Relaxed structures from a DFT study of the aqueous equilibrium [HfF3(H2O)5]⁺ + F⁻ ⇌ [HfF4(H2O)2] + 3 H2O

They can include metastable forms and fragments. Learned potentials proposed many of the starting structures.

A dissolved species (4 F, 4 H, 1 Hf and 2 O atoms, singlet), relaxed in B3LYP-D4 in a continuum of water:
11
pbc="F F F"
Hf 0.219 -0.33 0.843
F -0.636 -1.67 2.006
F 1.697 0.074 2.082
F 1.206 -1.602 -0.327
F -0.959 1.198 1.332
O 1.068 1.196 -0.611
O -1.405 -0.68 -0.709
H 0.652 2.06 -0.767
H 1.525 0.949 -1.432
H -2.123 -0.046 -0.873
H -1.243 -1.15 -1.543

A dissolved species (4 F, 6 H, 1 Hf and 3 O atoms, singlet), relaxed in B3LYP-D4 in a continuum of water:
14
pbc="F F F"
Hf -0.266 -0.345 -0.048
F 0.487 -1.179 -1.717
F -0.006 -2.14 0.796
F -0.105 0.839 1.557
F -1.773 0.321 -1.188
O 2.021 -0.291 0.375
O -2.262 -0.921 0.978
O 0.491 1.637 -1.034
H 2.611 -0.52 -0.362
H 2.395 0.506 0.785
H -2.229 -1.275 1.882
H -2.976 -0.263 0.962
H 0.17 1.796 -1.937
H 1.442 1.835 -1.048

A dissolved species (4 F, 8 H, 1 Hf and 4 O atoms, singlet), relaxed in B3LYP-D4 in a continuum of water:
17
pbc="F F F"
Hf 0.067 0.041 -0.089
F -1.845 -0.546 0.187
F 1.824 -0.537 -0.89
F -0.454 1.631 -1.217
F 0.602 -0.497 1.78
O -0.828 1.71 1.398
O 1.693 1.7 0.445
O 0.034 -2.364 -0.158
O -0.512 -0.75 -2.26
H -1.129 1.362 2.252
H -1.58 2.204 1.033
H 1.392 2.287 1.159
H 2.543 1.336 0.742
H 0.851 -2.792 0.145
H -0.678 -2.739 0.386
H -1.31 -0.339 -2.631
H -0.671 -1.708 -2.282

A dissolved species (4 F, 4 H, 1 Hf and 2 O atoms, singlet), relaxed in B3LYP-D4 in a continuum of water:
11
pbc="F F F"
Hf 0.804 0.325 0.319
F 1.818 1.983 -0.003
F 2.107 -0.431 1.589
F 1.418 -0.679 -1.287
F -0.47 1.074 1.65
O -0.792 1.038 -1.132
O -0.471 -1.531 0.621
H -0.912 0.647 -2.013
H -1.664 1.35 -0.839
H -0.535 -2.248 -0.031
H -1.302 -1.529 1.125

A dissolved species with 12 outer waters (4 F, 28 H, 1 Hf and 14 O atoms, singlet), relaxed in B3LYP-D4 in a continuum of water:
47
pbc="F F F"
Hf 1.669 0.611 2.071
F 2.565 2.374 2.198
F 2.858 -0.342 3.34
F 2.795 0.047 0.502
F 0.346 1.087 3.511
O 0.226 1.437 0.597
O 0.465 -1.246 1.838
H 0.12 0.954 -0.279
H -0.712 1.601 0.928
H 0.652 -1.866 1.073
H -0.526 -1.128 1.838
O -1.792 -1.861 -0.922
H -2.091 -1.561 -0.028
H -2.571 -2.225 -1.368
O -2.185 -0.877 1.592
H -2.346 0.1 1.543
H -2.817 -1.228 2.237
O 3.704 -3.305 -2.754
H 4.609 -3.376 -2.415
H 3.187 -3.987 -2.257
O 0.733 -2.817 -0.307
H 1.266 -2.227 -0.897
H -0.195 -2.671 -0.602
O -0.346 3.917 -1.068
H 0.031 3.273 -0.441
H -0.373 3.423 -1.924
O -2.254 1.818 1.434
H -2.637 2.501 0.826
H -2.212 2.222 2.336
O 2.289 -1.141 -1.863
H 2.895 -1.845 -2.205
H 2.712 -0.734 -1.08
O -2.977 3.789 -0.29
H -2.051 3.894 -0.628
H -3.498 3.514 -1.06
O 2.033 -5.017 -1.374
H 1.506 -4.324 -0.908
H 2.451 -5.535 -0.669
O -0.468 2.352 -3.345
H -0.413 1.503 -2.841
H -1.351 2.353 -3.743
O -0.123 0.18 -1.722
H 0.707 -0.308 -1.922
H -0.795 -0.52 -1.542
O -1.765 2.715 3.972
H -0.976 2.132 3.959
H -2.343 2.343 4.656

A dissolved species with 12 outer waters (4 F, 28 H, 1 Hf and 14 O atoms, singlet), relaxed in B3LYP-D4 in a continuum of water:
47
pbc="F F F"
Hf 1.965 0.724 1.392
F 2.36 2.62 0.887
F 3.361 0.623 2.792
F 3.16 -0.031 -0.037
F 0.549 1.287 2.706
O 0.31 0.716 -0.1
O 1.301 -1.336 1.811
H 0.444 0.245 -0.983
H -0.564 0.353 0.255
H 1.185 -1.988 1.052
H 0.458 -1.434 2.347
O 0.479 -0.471 -2.434
H 0.546 0.27 -3.085
H 1.322 -0.985 -2.45
O -1.078 -1.617 2.936
H -1.24 -1.105 3.742
H -1.535 -1.12 2.213
O -3.362 2.01 0.716
H -3.414 2.43 -0.156
H -2.644 2.501 1.197
O -1.468 -2.048 -1.357
H -2.007 -2.567 -1.972
H -0.884 -1.48 -1.916
O -1.96 -0.311 0.712
H -2.076 -0.919 -0.051
H -2.598 0.443 0.628
O -1.366 3.209 2.145
H -0.791 3.779 1.581
H -0.765 2.486 2.417
O 0.735 -5.576 0.976
H 0.518 -6.285 0.351
H 0.064 -5.651 1.672
O 0.509 1.837 -3.893
H -0.106 1.891 -4.64
H 0.073 2.333 -3.161
O 0.413 4.585 0.478
H 1.178 4.007 0.671
H 0.039 4.19 -0.339
O 0.831 -3.066 -0.126
H 0.753 -3.98 0.239
H -0.042 -2.842 -0.523
O -0.579 2.967 -1.591
H -1.549 2.974 -1.598
H -0.336 2.21 -1.012
O 2.688 -2.014 -1.892
H 2.093 -2.539 -1.308
H 3.03 -1.325 -1.288

A dissolved species with 12 outer waters (4 F, 32 H, 1 Hf and 16 O atoms, singlet), relaxed in B3LYP-D4 in a continuum of water:
53
pbc="F F F"
Hf -1.39 -0.151 0.981
F -3.132 -0.894 1.727
F 0.099 -0.526 -0.388
F -2.171 1.578 0.181
F -0.209 -0.915 2.457
O -1.988 1.142 2.843
O 0.191 1.52 1.341
O -1.383 -2.478 0.616
O -2.571 -0.7 -0.952
H -1.256 1.667 3.201
H -2.385 0.632 3.591
H 0.469 2.058 0.544
H 1.016 1.213 1.775
H -0.511 -2.965 0.699
H -2.001 -2.928 1.212
H -2.311 -0.256 -1.812
H -2.478 -1.654 -1.108
O 1.996 -2.908 -3.315
H 1.575 -2.013 -3.283
H 2.698 -2.832 -3.979
O 0.872 -3.868 0.834
H 1.214 -3.84 1.74
H 1.634 -3.581 0.261
O -1.949 4.145 1.245
H -0.996 4.318 1.272
H -2.013 3.216 0.949
O 2.765 -0.375 -0.022
H 1.788 -0.421 -0.124
H 2.877 -0.147 0.923
O 2.947 -3.067 -0.711
H 3.007 -2.119 -0.451
H 2.647 -3.044 -1.651
O -3.396 -0.585 4.41
H -3.453 -0.976 3.513
H -2.892 -1.227 4.933
O 2.726 1.372 -2.127
H 3.569 1.674 -2.497
H 2.951 0.797 -1.356
O 0.778 -0.459 -2.995
H 1.485 0.22 -2.926
H 0.495 -0.567 -2.061
O -1.852 0.451 -3.272
H -1.798 1.398 -3.01
H -0.912 0.17 -3.345
O 2.239 0.163 2.677
H 1.448 -0.399 2.824
H 2.551 0.431 3.555
O 0.917 3.001 -0.773
H 0.108 3.062 -1.326
H 1.568 2.498 -1.313
O -1.57 2.925 -2.062
H -2.096 3.725 -2.209
H -1.918 2.52 -1.236

A dissolved species with 12 outer waters (4 F, 32 H, 1 Hf and 16 O atoms, singlet), relaxed in B3LYP-D4 in a continuum of water:
53
pbc="F F F"
Hf 0.333 0.441 -1.401
F -1.717 0.128 -1.385
F 2.11 -0.328 -2.052
F 0.179 2.174 -2.413
F 0.604 -0.387 0.438
O -0.515 1.993 0.145
O 2.046 1.776 -0.517
O -0.025 -1.902 -1.677
O -0.078 -0.089 -3.628
H -0.758 1.624 1.029
H -1.267 2.569 -0.148
H 1.595 2.516 -0.078
H 2.583 1.338 0.209
H 0.751 -2.454 -1.397
H -0.765 -2.254 -1.133
H -0.764 0.446 -4.117
H -0.332 -1.022 -3.71
O 3.865 -1.498 -0.436
H 4.755 -1.563 -0.815
H 3.324 -1.011 -1.102
O -1.766 -3.065 0.226
H -1.004 -3.128 0.851
H -2.126 -3.96 0.144
O -2.887 -0.644 0.969
H -2.624 -1.583 0.847
H -2.569 -0.236 0.137
O -3.401 1.774 -2.608
H -2.871 1.082 -2.144
H -4.32 1.466 -2.583
O -1.914 1.405 -4.9
H -2.409 0.913 -5.572
H -2.562 1.58 -4.176
O 3.429 0.575 1.428
H 3.632 -0.252 0.94
H 2.729 0.348 2.089
O -1.198 0.808 2.532
H -1.721 1.315 3.171
H -1.841 0.202 2.077
O 1.951 -3.519 -0.622
H 2.737 -2.932 -0.561
H 1.541 -3.445 0.265
O 1.461 0.104 3.313
H 0.55 0.322 3.023
H 1.598 0.602 4.148
O -2.529 3.605 -0.728
H -3.206 3.759 -0.051
H -2.969 3.04 -1.406
O 0.524 -2.728 1.659
H 0.59 -1.802 1.324
H 0.664 -2.68 2.616
O 1.871 1.52 5.696
H 2.631 2.12 5.639
H 2.08 0.937 6.443
